Relaxed structures from a DFT study of N on C's site next to a vacancy of C in SiC (F-43m)

They can include metastable forms and reference structures, such as a clean host or a free molecule. Learned potentials proposed many of the starting structures, and made any amorphous part.

A periodic cell (C126NSi128, charge +1), relaxed in r2SCAN:
255
Lattice="-8.7133 8.7133 8.7133 8.7133 -8.7133 8.7133 8.7133 8.7133 -8.7133" pbc="T T T"
Si 6.55 8.701 -6.537
C 9.811 7.592 -5.48
C 5.45 7.621 -5.449
C 7.625 9.798 -5.447
C 5.434 11.991 -5.423
Si 6.534 6.532 -4.357
Si 10.891 6.531 -4.36
Si 4.357 8.708 -4.356
Si 8.715 8.701 -4.372
Si 6.53 10.892 -4.352
Si 8.71 4.355 -4.349
C 7.627 3.273 -3.265
C 5.445 5.446 -3.268
C 9.805 5.446 -3.269
C 3.266 7.62 -3.268
C 7.627 7.621 -3.272
C 5.441 9.8 -3.263
C 3.262 11.992 -3.228
Si 4.365 2.19 -2.187
Si 8.729 2.194 -2.177
Si 6.537 4.36 -2.177
Si 10.898 4.36 -2.177
Si 4.354 6.531 -2.177
Si 8.715 6.535 -2.178
Si 6.533 8.708 -2.18
Si 4.348 10.872 -2.17
C 7.65 1.12 -1.088
C 11.984 1.088 -1.088
C 1.087 3.267 -1.089
C 5.449 3.273 -1.088
C 9.815 3.277 -1.087
C 14.166 3.258 -1.088
C 3.264 5.444 -1.087
C 7.627 5.447 -1.088
C 5.445 7.62 -1.089
C 3.259 9.791 -1.082
C 7.612 9.806 -1.091
C 5.406 11.992 -1.085
C 1.061 11.958 -1.04
Si 4.4 0.033 -0.011
Si 8.717 0.008 -0.002
Si 13.073 -0.001 0.002
Si 2.184 2.178 -0.007
Si 6.548 2.194 0
Si 10.897 2.18 0.001
Si 4.357 4.356 0.003
Si 8.721 4.361 0.001
Si 2.172 6.528 0.005
Si 6.536 6.532 0.002
Si 4.354 8.7 0.004
Si 8.71 8.714 0
Si 2.161 10.85 0.017
Si 6.527 10.887 0.01
Si -0.013 13.064 0.048
Si 4.33 12.992 0.073
C 7.624 -1.085 1.09
C 11.981 -1.087 1.09
C 1.102 1.072 1.076
C 5.46 1.111 1.096
C 9.806 1.092 1.093
C 14.169 1.082 1.095
C -1.09 3.262 1.095
C 3.266 3.267 1.09
C 7.634 3.276 1.095
C 11.986 3.265 1.093
C 1.08 5.442 1.097
C 5.45 5.444 1.094
C 9.807 5.448 1.093
C 3.266 7.616 1.093
C 7.622 7.624 1.09
C 1.077 9.783 1.1
C 5.434 9.801 1.092
C 3.218 11.958 1.116
C -1.056 16.306 1.08
N 0.99 14.035 1.187
Si 2.185 -0.042 2.131
Si 6.536 0.004 2.178
Si 10.891 0.001 2.181
Si 0.004 2.168 2.173
Si 4.357 2.181 2.179
Si 8.716 2.178 2.179
Si 13.074 2.18 2.187
Si -2.185 4.355 2.188
Si 2.175 4.353 2.182
Si 6.54 4.356 2.184
Si 10.897 4.358 2.179
Si -0.012 6.531 2.189
Si 4.358 6.529 2.183
Si 8.717 6.537 2.179
Si 2.175 8.698 2.186
Si 6.533 8.709 2.182
Si -0.009 10.88 2.186
Si 4.348 10.871 2.198
Si 2.13 13.064 2.19
Si 0.009 15.205 2.168
C 3.265 1.065 3.242
C 3.245 14.157 3.239
C 5.442 -1.096 3.258
C 9.801 -1.089 3.269
C 7.626 1.09 3.27
C 11.982 1.093 3.279
C 1.082 3.262 3.268
C 5.448 3.268 3.273
C 9.81 3.267 3.274
C -1.111 5.447 3.289
C 3.268 5.442 3.272
C 7.636 5.446 3.279
C 1.087 7.617 3.272
C 5.448 7.619 3.271
C -1.091 9.8 3.269
C 3.263 9.79 3.277
C 7.62 9.803 3.264
C 1.081 11.969 3.278
C 5.437 11.98 3.259
C -1.09 14.153 3.268
Si 4.353 -0.006 4.348
Si 2.175 2.165 4.343
Si 4.345 13.067 4.348
Si 13.068 -4.353 4.354
Si 6.528 -2.181 4.352
Si 10.889 -2.181 4.355
Si 8.709 -0.004 4.358
Si 6.534 2.176 4.357
Si 10.881 2.174 4.364
Si 8.722 4.346 4.36
Si -4.371 4.382 4.384
Si -0.011 4.355 4.362
Si 4.359 4.354 4.362
Si 2.178 6.53 4.36
Si 6.539 6.532 4.363
Si -2.203 6.554 4.38
Si 0.004 8.713 4.355
Si 4.359 8.704 4.364
Si -2.174 10.904 4.351
Si 2.178 10.885 4.365
Si 6.533 10.89 4.357
C 11.979 -5.44 5.442
C 5.436 -3.27 5.436
C 9.796 -3.269 5.441
C 3.264 -1.092 5.44
C 7.619 -1.095 5.443
C 1.083 1.082 5.436
C 5.444 1.085 5.441
C 3.266 3.258 5.438
C 1.086 5.442 5.446
C -1.082 7.633 5.443
C 3.268 7.62 5.449
C 7.632 7.618 5.449
C -3.256 9.822 5.434
C 1.091 9.802 5.449
C 5.45 9.798 5.447
C 3.269 11.979 5.444
C 9.799 1.088 5.457
C -1.113 3.278 5.457
C 7.632 3.266 5.454
C 5.454 5.444 5.455
C -3.336 5.487 5.514
C 9.837 5.452 5.471
Si 8.712 -6.532 6.533
Si 6.529 -4.359 6.532
Si 10.888 -4.357 6.534
Si 4.353 -2.18 6.533
Si 8.708 -2.185 6.533
Si 2.175 -0.001 6.531
Si 6.527 -0.009 6.532
Si 10.887 -0.013 6.537
Si -0.009 2.18 6.53
Si 4.355 2.175 6.531
Si 8.692 2.158 6.542
Si -2.206 4.382 6.548
Si 2.177 4.352 6.53
Si 6.543 4.354 6.545
Si 0.001 6.538 6.532
Si 4.358 6.533 6.538
Si 8.725 6.531 6.536
Si 2.18 8.712 6.537
Si 6.543 8.707 6.538
Si -2.133 8.76 6.521
Si 4.36 10.888 6.536
Si 10.818 4.28 6.563
Si -4.386 6.757 6.564
C 3.272 -3.268 7.625
C 7.619 -3.272 7.623
C 1.087 -1.088 7.624
C 5.441 -1.094 7.623
C 9.798 -1.097 7.625
C 3.265 1.088 7.62
C 7.614 1.076 7.628
C 1.084 3.265 7.618
C 5.447 3.266 7.622
C -1.093 5.45 7.623
C 3.266 5.446 7.619
C 7.651 5.443 7.646
C -7.562 7.585 7.576
C 1.088 7.626 7.624
C 5.451 7.621 7.627
C -3.183 7.711 7.622
C -5.435 9.809 7.612
Si -6.085 6.569 8.263
Si 6.548 -6.548 8.715
Si 4.361 -4.361 8.714
Si 8.709 -4.36 8.716
Si 2.18 -2.177 8.714
Si 6.531 -2.184 8.713
Si 4.354 -0.001 8.711
Si 8.705 -0.016 8.716
Si 2.176 2.18 8.707
Si 6.526 2.171 8.713
Si -0.001 4.358 8.707
Si 4.355 4.36 8.706
Si 2.177 6.536 8.711
Si 6.537 6.531 8.713
Si -2.168 6.556 8.694
Si -8.667 8.672 8.706
C -5.398 7.585 9.74
C 5.445 -3.271 9.805
C 3.267 -1.088 9.803
C 7.619 -1.096 9.803
C 1.085 1.092 9.798
C 5.442 1.088 9.8
C -1.096 3.267 9.794
C 3.265 3.277 9.79
C 7.612 3.256 9.81
C 1.085 5.448 9.797
C 5.446 5.446 9.799
C -3.294 5.452 9.767
Si 4.359 -2.175 10.89
Si 2.179 0.008 10.887
Si 6.536 0 10.887
Si -0.001 2.178 10.888
Si 4.354 2.194 10.876
Si -2.182 4.346 10.882
Si 2.176 4.361 10.884
Si 6.526 4.355 10.894
Si -4.359 6.531 10.879
Si -0.001 6.537 10.887
Si 4.356 6.535 10.889
C 3.268 -3.263 11.984
C 1.088 -1.085 11.98
C 5.447 -1.081 11.973
C 3.265 1.12 11.954
C 1.083 3.276 11.97
C 5.443 3.273 11.977
C -1.102 5.446 11.968
C 3.266 5.447 11.977
Si 4.37 0.047 13.024
Si 2.197 -2.157 13.059
Si -0.001 0.004 13.068
Si 2.178 2.194 13.056
Si -0.007 4.356 13.064
C 3.269 -1.003 14.074
C 1.081 1.111 14.144
C -1.095 3.268 14.156
Si 2.189 0.033 15.204
C -1.064 1.065 16.339

A periodic cell (C126NSi128, charge +1), relaxed in r2SCAN:
255
Lattice="-8.7133 8.7133 8.7133 8.7133 -8.7133 8.7133 8.7133 8.7133 -8.7133" pbc="T T T"
Si 8.665 6.543 -6.513
C 9.797 7.596 -5.472
C 5.437 7.632 -5.436
C 7.624 9.799 -5.448
Si 8.708 4.36 -4.355
Si 10.888 6.529 -4.36
Si 8.71 8.707 -4.363
Si 4.349 4.353 -4.345
Si 6.522 6.541 -4.348
Si 4.352 8.73 -4.341
C 3.266 3.258 -3.257
C 11.978 3.279 -3.277
C 5.444 5.445 -3.263
C 9.799 5.446 -3.272
C 3.268 7.633 -3.257
C 7.622 7.625 -3.269
C 5.442 9.821 -3.258
C 3.246 12.084 -3.161
Si 8.724 2.186 -2.179
Si 13.065 2.189 -2.181
Si 2.178 4.353 -2.174
Si 6.535 4.355 -2.175
Si 10.892 4.361 -2.177
Si 4.356 6.539 -2.173
Si 8.711 6.535 -2.175
Si 2.177 8.723 -2.172
Si 6.536 8.722 -2.174
Si 4.36 10.921 -2.161
C 7.644 1.096 -1.088
C 11.981 1.1 -1.089
C 16.317 1.094 -1.089
C 5.447 3.26 -1.089
C 9.806 3.275 -1.088
C 3.269 5.445 -1.09
C 7.623 5.446 -1.088
C 5.447 7.631 -1.088
C 9.806 7.617 -1.088
C 3.266 9.822 -1.087
Si 2.04 15.107 -0.141
Si 8.735 0.012 0.005
Si 13.062 0.01 0.006
Si 17.4 0.012 -0.001
Si 2.178 2.17 -0.005
Si 6.535 2.168 -0.002
Si 10.896 2.189 0.006
Si 15.238 2.186 0.003
Si 4.357 4.353 -0.004
Si 8.711 4.356 0.004
Si 2.179 6.537 -0.005
Si 6.534 6.537 0.001
Si 10.892 6.531 0.005
Si 4.356 8.724 -0.005
Si 2.172 10.91 -0.015
C 3.262 12.096 0.987
C 7.66 -1.077 1.101
C 11.978 -1.074 1.104
C 1.082 1.076 1.078
C 5.435 1.062 1.08
C 9.812 1.103 1.1
C 14.153 1.095 1.098
C -1.092 3.266 1.092
C 3.268 3.259 1.08
C 7.62 3.263 1.092
C 11.982 3.276 1.099
C 1.095 5.445 1.081
C 5.442 5.446 1.084
C 9.8 5.445 1.097
C -1.088 7.626 1.09
C 3.267 7.632 1.08
C 7.624 7.627 1.092
C 1.09 9.818 1.083
C 5.446 9.823 1.075
N 1.003 14.14 1.121
Si 2.165 -0.048 2.125
Si 4.365 10.941 2.135
Si 8.735 -2.173 2.189
Si 13.059 -2.172 2.19
Si 6.54 -0.005 2.174
Si 10.893 0.023 2.201
Si 15.236 0.005 2.187
Si 0.001 2.175 2.174
Si 4.353 2.161 2.163
Si 8.714 2.183 2.186
Si 13.068 2.192 2.195
Si -2.176 4.36 2.186
Si 2.184 4.353 2.168
Si 6.525 4.353 2.173
Si 10.891 4.362 2.19
Si 0.012 6.536 2.17
Si 4.352 6.538 2.168
Si 8.71 6.534 2.186
Si -2.179 8.708 2.184
Si 2.181 8.724 2.165
Si 6.531 8.723 2.174
Si -0.008 10.888 2.175
Si 2.18 13.078 2.165
C 5.438 -1.101 3.246
C 3.261 1.048 3.229
C 3.268 9.84 3.231
C 1.086 12.003 3.237
C 3.251 14.162 3.239
C 7.642 -3.266 3.272
C 11.979 -3.267 3.279
C 9.812 -1.079 3.283
C 7.622 1.09 3.269
C 11.977 1.127 3.306
C -3.271 3.275 3.287
C 1.1 3.258 3.254
C 5.436 3.257 3.258
C 9.796 3.281 3.284
C -1.067 5.444 3.259
C 3.269 5.446 3.259
C 7.606 5.447 3.265
C -3.26 7.613 3.28
C 1.099 7.633 3.258
C 5.435 7.634 3.255
C 9.805 7.616 3.286
C -1.088 9.804 3.268
C -3.278 11.973 3.281
C -1.102 14.154 3.265
Si 6.537 -2.181 4.348
Si 4.353 -0.015 4.34
Si 2.181 2.157 4.334
Si 4.352 4.35 4.348
Si 0.022 4.353 4.345
Si -2.144 6.536 4.348
Si 2.185 6.539 4.347
Si 6.514 6.54 4.346
Si 4.353 8.734 4.337
Si 2.183 10.907 4.342
Si 8.723 -4.359 4.363
Si 10.894 -2.174 4.369
Si 8.713 0.008 4.362
Si -2.173 2.182 4.361
Si 6.523 2.173 4.351
Si 10.88 2.23 4.408
Si -4.353 4.375 4.386
Si 8.688 4.358 4.355
Si 10.891 6.521 4.382
Si -4.345 8.671 4.4
Si 0.013 8.718 4.351
Si 8.706 8.711 4.359
Si -2.181 10.885 4.362
C 5.442 -3.267 5.435
C 3.266 -1.1 5.436
C 7.62 -1.088 5.443
C 1.1 1.07 5.432
C 5.436 1.079 5.437
C -1.052 3.254 5.432
C 3.266 3.252 5.432
C 7.605 3.266 5.447
C -3.198 5.429 5.427
C 1.103 5.446 5.438
C 5.436 5.446 5.444
C 9.748 5.469 5.445
C -1.066 7.629 5.442
C 3.269 7.639 5.432
C 7.587 7.636 5.436
C 1.098 9.818 5.433
C 5.434 9.817 5.437
C -1.087 11.981 5.443
C 9.805 -3.267 5.453
C 9.796 1.107 5.463
C -5.429 7.535 5.535
C -3.261 9.79 5.458
Si 6.533 -4.357 6.532
Si 4.355 -2.184 6.533
Si 8.711 -2.177 6.535
Si 2.182 -0.012 6.532
Si 6.523 -0.008 6.532
Si 0.021 2.166 6.529
Si 4.349 2.167 6.529
Si 8.68 2.172 6.538
Si -2.119 4.342 6.517
Si 2.184 4.35 6.528
Si 6.515 4.351 6.534
Si 0.023 6.539 6.531
Si 4.348 6.541 6.53
Si 8.659 6.556 6.518
Si -2.147 8.719 6.534
Si 2.185 8.725 6.529
Si 6.512 8.726 6.531
Si -4.356 10.881 6.541
Si -4.209 6.437 6.621
Si -6.537 8.685 6.554
Si 10.752 4.475 6.665
C 9.8 -5.453 7.625
C 5.44 -5.439 7.624
C 3.267 -3.267 7.625
C 7.622 -3.268 7.623
C 5.441 -1.096 7.624
C 9.8 -1.083 7.623
C -1.07 1.083 7.623
C 3.267 1.079 7.624
C 7.604 1.084 7.628
C -3.205 3.257 7.605
C 1.103 3.259 7.622
C 5.433 3.262 7.626
C -1.059 5.446 7.623
C 3.266 5.446 7.624
C 7.61 5.451 7.64
C -3.204 7.635 7.639
C 1.103 7.634 7.623
C 5.433 7.631 7.626
C 9.738 7.63 7.62
C -5.448 9.783 7.626
C 9.741 3.262 7.66
Si -4.219 4.465 8.596
Si 4.356 -4.352 8.718
Si 8.712 -4.358 8.712
Si 6.534 -2.18 8.715
Si 0.009 -0.006 8.717
Si 4.353 -0.01 8.717
Si 8.709 0.003 8.711
Si -2.148 2.176 8.712
Si 2.183 2.168 8.718
Si 6.513 2.169 8.715
Si 8.645 4.332 8.72
Si 0.022 4.354 8.715
Si 4.345 4.351 8.719
Si 2.183 6.542 8.719
Si 6.505 6.538 8.718
Si -2.119 6.552 8.725
Si -4.361 8.675 8.69
C -5.488 7.501 9.704
C 5.447 -3.267 9.809
C 3.268 -1.097 9.811
C 1.098 1.08 9.811
C 5.439 1.081 9.812
C -1.068 3.266 9.804
C 3.267 3.255 9.816
C 7.599 3.27 9.819
C 1.103 5.446 9.809
C 5.429 5.446 9.81
C -3.21 5.464 9.807
C 7.615 7.613 9.803
Si 4.358 -2.183 10.902
Si 2.18 -0.013 10.906
Si 0.012 2.174 10.897
Si 4.351 2.159 10.911
Si -2.149 4.358 10.892
Si 2.183 4.351 10.902
Si 6.503 4.353 10.904
Si -4.353 6.516 10.858
C 3.268 -3.267 11.999
C -1.09 1.091 11.98
C 3.271 1.056 12.015
C -3.265 3.284 11.965
C 1.097 3.258 11.992
Si -2.18 2.184 13.063
Si 2.18 2.163 13.085
Si -4.358 4.359 13.059
C 1.09 1.068 14.171
C -1.089 3.265 14.158
Si -0.004 2.172 15.251

A periodic cell (C126NSi128, charge +1), relaxed in HSE06:
255
Lattice="-8.6979 8.6979 8.6979 8.6979 -8.6979 8.6979 8.6979 8.6979 -8.6979" pbc="T T T"
C 7.629 7.611 -7.611
Si 6.534 8.7 -6.529
C 5.445 7.611 -5.445
Si 6.539 6.526 -4.364
Si 4.346 13.043 -4.346
C 7.609 3.261 -3.26
C 5.445 5.446 -3.273
C 9.797 5.438 -3.285
C 7.647 7.615 -3.298
C 5.446 9.778 -3.271
Si 4.346 2.207 -2.177
Si 8.69 2.172 -2.169
Si 10.874 4.346 -2.182
Si 6.528 4.362 -2.18
Si 4.354 6.529 -2.186
Si 8.713 6.526 -2.192
Si 6.544 8.692 -2.196
Si 4.35 10.85 -2.185
C 7.593 1.09 -1.071
C 11.959 1.082 -1.08
C 3.242 1.153 -1.098
C 5.437 3.285 -1.09
C 9.783 3.262 -1.09
C 7.622 5.445 -1.098
C 11.96 5.434 -1.095
C 3.259 5.451 -1.097
C 5.45 7.611 -1.102
C 3.263 9.772 -1.093
C 1.088 11.94 -1.089
C 5.453 11.933 -1.086
C 3.297 14.07 -1.093
Si 0.031 0.004 0.019
Si 8.685 -0.002 0.003
Si 13.051 0 0.005
Si 2.155 2.237 -0.016
Si 6.523 2.206 0.001
Si 10.868 2.173 0
Si 13.045 4.348 -0.002
Si 4.35 4.373 -0.004
Si 8.704 4.359 -0.003
Si 2.166 6.53 -0.008
Si 6.534 6.528 -0.006
Si 4.354 8.686 -0.007
Si 6.536 10.84 -0.005
Si 2.173 10.852 -0.006
Si -0.002 13.02 0.001
Si 4.356 12.978 -0.024
Si 4.223 0.143 0.116
Si 2.306 15.078 0.119
C 11.96 -1.087 1.087
C 5.439 1.148 1.105
C 9.773 1.084 1.087
C 14.141 1.089 1.087
C 1.069 1.159 1.069
C 3.26 3.293 1.087
C 7.615 3.281 1.088
C 11.958 3.26 1.087
C 9.792 5.44 1.087
C 1.079 5.452 1.087
C 5.443 5.451 1.087
C 3.261 7.61 1.087
C 7.622 7.61 1.087
C 1.084 9.775 1.087
C 5.444 9.768 1.087
C 3.277 11.944 1.092
C 1.086 14.078 1.109
Si 2.269 0.151 2.068
Si 6.487 0.005 2.154
Si 10.87 -0.001 2.168
Si -0.009 2.21 2.174
Si 4.361 2.236 2.191
Si 8.688 2.177 2.171
Si 13.048 2.174 2.172
Si 10.872 4.347 2.175
Si 2.17 4.373 2.178
Si 6.534 4.372 2.179
Si -0.011 6.531 2.179
Si 4.354 6.529 2.182
Si 8.71 6.527 2.179
Si 2.168 8.689 2.181
Si 6.535 8.687 2.181
Si 4.353 10.842 2.178
Si -0.012 10.85 2.179
Si -2.167 13.044 2.173
Si 2.156 12.99 2.196
Si 0.028 15.221 2.158
C 5.331 -1.131 3.131
C 1.184 -1.069 3.165
C 9.774 -1.088 3.25
C -1.074 1.095 3.25
C 7.588 1.08 3.249
C 11.959 1.082 3.254
C 3.277 1.153 3.271
C -3.261 3.264 3.263
C 1.083 3.286 3.265
C 5.448 3.3 3.274
C 9.782 3.258 3.263
C -1.098 5.447 3.27
C 7.626 5.447 3.272
C 11.958 5.434 3.268
C 3.26 5.451 3.271
C 1.072 7.612 3.277
C 5.451 7.609 3.277
C -1.102 9.774 3.272
C 3.262 9.771 3.268
C 1.076 11.921 3.274
C 5.435 11.95 3.25
C -3.259 11.96 3.265
C -1.068 14.137 3.252
C 3.258 14.067 3.266
Si 13.05 -4.339 4.342
Si 2.194 -2.176 4.318
Si 6.466 -2.186 4.298
Si 10.869 -2.17 4.336
Si 0.047 0.011 4.301
Si 4.325 -0.004 4.307
Si 8.68 -0.003 4.332
Si 13.051 -0.004 4.338
Si -2.169 2.173 4.343
Si 6.519 2.181 4.343
Si 10.868 2.162 4.34
Si 0.002 13.039 4.346
Si 2.174 2.207 4.354
Si 8.704 4.35 4.357
Si -0.007 4.363 4.354
Si 4.353 4.372 4.361
Si -2.189 6.527 4.36
Si 2.167 6.53 4.361
Si 6.547 6.526 4.372
Si -4.355 8.698 4.359
Si -0.023 8.694 4.371
Si 4.355 8.69 4.36
Si 2.169 10.849 4.362
Si -2.18 10.869 4.359
Si 6.532 10.861 4.353
Si 4.348 13.019 4.36
C 11.957 -5.415 5.429
C 5.423 -3.268 5.422
C 9.77 -3.25 5.416
C 3.263 -1.089 5.415
C 7.569 -1.093 5.392
C 11.959 -1.087 5.425
C 1.1 1.094 5.422
C 5.425 1.077 5.407
C 9.775 1.077 5.424
C 11.963 3.241 5.43
C -1.087 3.263 5.437
C 3.262 3.283 5.443
C 7.612 3.26 5.436
C 3.261 7.611 5.448
C 5.445 9.779 5.442
C 3.261 11.938 5.441
C -3.27 5.438 5.453
C 1.073 5.446 5.452
C 5.446 5.447 5.451
C 9.803 5.43 5.454
C -5.435 7.61 5.456
C -1.128 7.612 5.477
C 7.651 7.607 5.475
C -3.277 9.786 5.457
C 1.077 9.773 5.451
Si 8.701 -6.517 6.527
Si 6.518 -4.347 6.519
Si 10.865 -4.326 6.509
Si 4.343 -2.175 6.514
Si 8.673 -2.17 6.5
Si 2.18 0.001 6.511
Si 6.507 -0.004 6.505
Si 10.865 -0.007 6.511
Si 0.005 2.172 6.516
Si 4.346 2.175 6.511
Si 8.692 2.162 6.517
Si -2.179 4.341 6.519
Si 10.875 4.315 6.517
Si 2.173 4.36 6.531
Si 6.531 4.35 6.528
Si -4.366 6.518 6.543
Si -0.017 6.529 6.54
Si 4.354 6.528 6.534
Si 2.17 8.693 6.535
Si 6.54 8.696 6.537
Si 4.352 10.861 6.531
Si 8.752 6.513 6.577
Si -6.506 8.702 6.554
Si -2.223 8.705 6.577
C 7.631 -7.614 7.618
C 5.438 -5.439 7.609
C 9.77 -5.397 7.596
C 7.596 -3.25 7.6
C 1.098 -1.088 7.6
C 5.426 -1.086 7.601
C 9.77 -1.088 7.594
C -1.074 1.076 7.601
C 3.261 1.089 7.602
C 7.6 1.077 7.599
C 1.083 3.264 7.61
C 5.438 3.257 7.605
C -1.12 5.433 7.633
C 3.263 5.441 7.618
C 7.627 5.43 7.625
C 1.076 7.608 7.622
C 5.445 7.612 7.619
C -7.498 7.589 7.719
C -3.374 7.607 7.734
Si 6.531 -6.521 8.7
Si 8.685 -4.325 8.693
Si 2.179 -2.174 8.694
Si 6.512 -2.168 8.693
Si 0.012 -0.007 8.693
Si 4.344 0.001 8.694
Si 8.688 -0.005 8.69
Si 2.177 2.175 8.695
Si 6.517 2.164 8.694
Si 0 4.344 8.701
Si 4.353 4.347 8.697
Si -2.193 6.524 8.708
Si 2.175 6.524 8.702
Si 6.535 6.523 8.703
C 7.601 -5.413 9.783
C 5.427 -3.256 9.784
C 3.26 -1.086 9.784
C 7.601 -1.085 9.784
C 1.091 1.086 9.783
C 5.43 1.084 9.785
C -1.091 3.249 9.779
C 7.607 3.243 9.786
C 3.263 3.261 9.784
N -3.233 5.349 9.766
C 1.082 5.433 9.785
C 5.444 5.433 9.784
C -1.118 7.595 9.788
Si -4.492 6.382 10.726
Si 6.514 -4.337 10.873
Si 4.342 -2.173 10.874
Si 2.179 0 10.876
Si 6.512 -0.004 10.875
Si 0.008 2.162 10.878
Si 4.35 2.175 10.874
Si -2.156 4.302 10.879
Si 2.177 4.347 10.872
Si -0.004 6.521 10.866
Si 4.354 6.524 10.867
C -1.116 5.431 11.93
C 1.097 -1.086 11.968
C 5.426 -1.087 11.968
C -1.078 1.078 11.967
C 3.262 1.089 11.966
C 1.084 3.26 11.96
C 3.262 5.441 11.952
Si -0.009 4.347 13.039
Si 2.18 -2.176 13.057
Si 0.016 -0.004 13.063
Si 2.178 2.176 13.055
C -1.09 3.262 14.13
C 1.096 1.084 14.153
